Relaxed crystal structures

CsTlF4 (Pbcm), relaxed in r2SCAN:
{"group": "Pbcm", "cell": {"a": 6.564, "b": 8.459, "c": 8.555}, "sites": [["Cs", "4d", 0.4829, 0.1985, 0.25], ["Tl", "4a", 0, 0, 0], ["F", "4c", 0.1181, 0.25, 0], ["F", "4d", 0.0959, 0.52, 0.25], ["F", "8e", 0.2941, 0.5674, 0.5552]]}
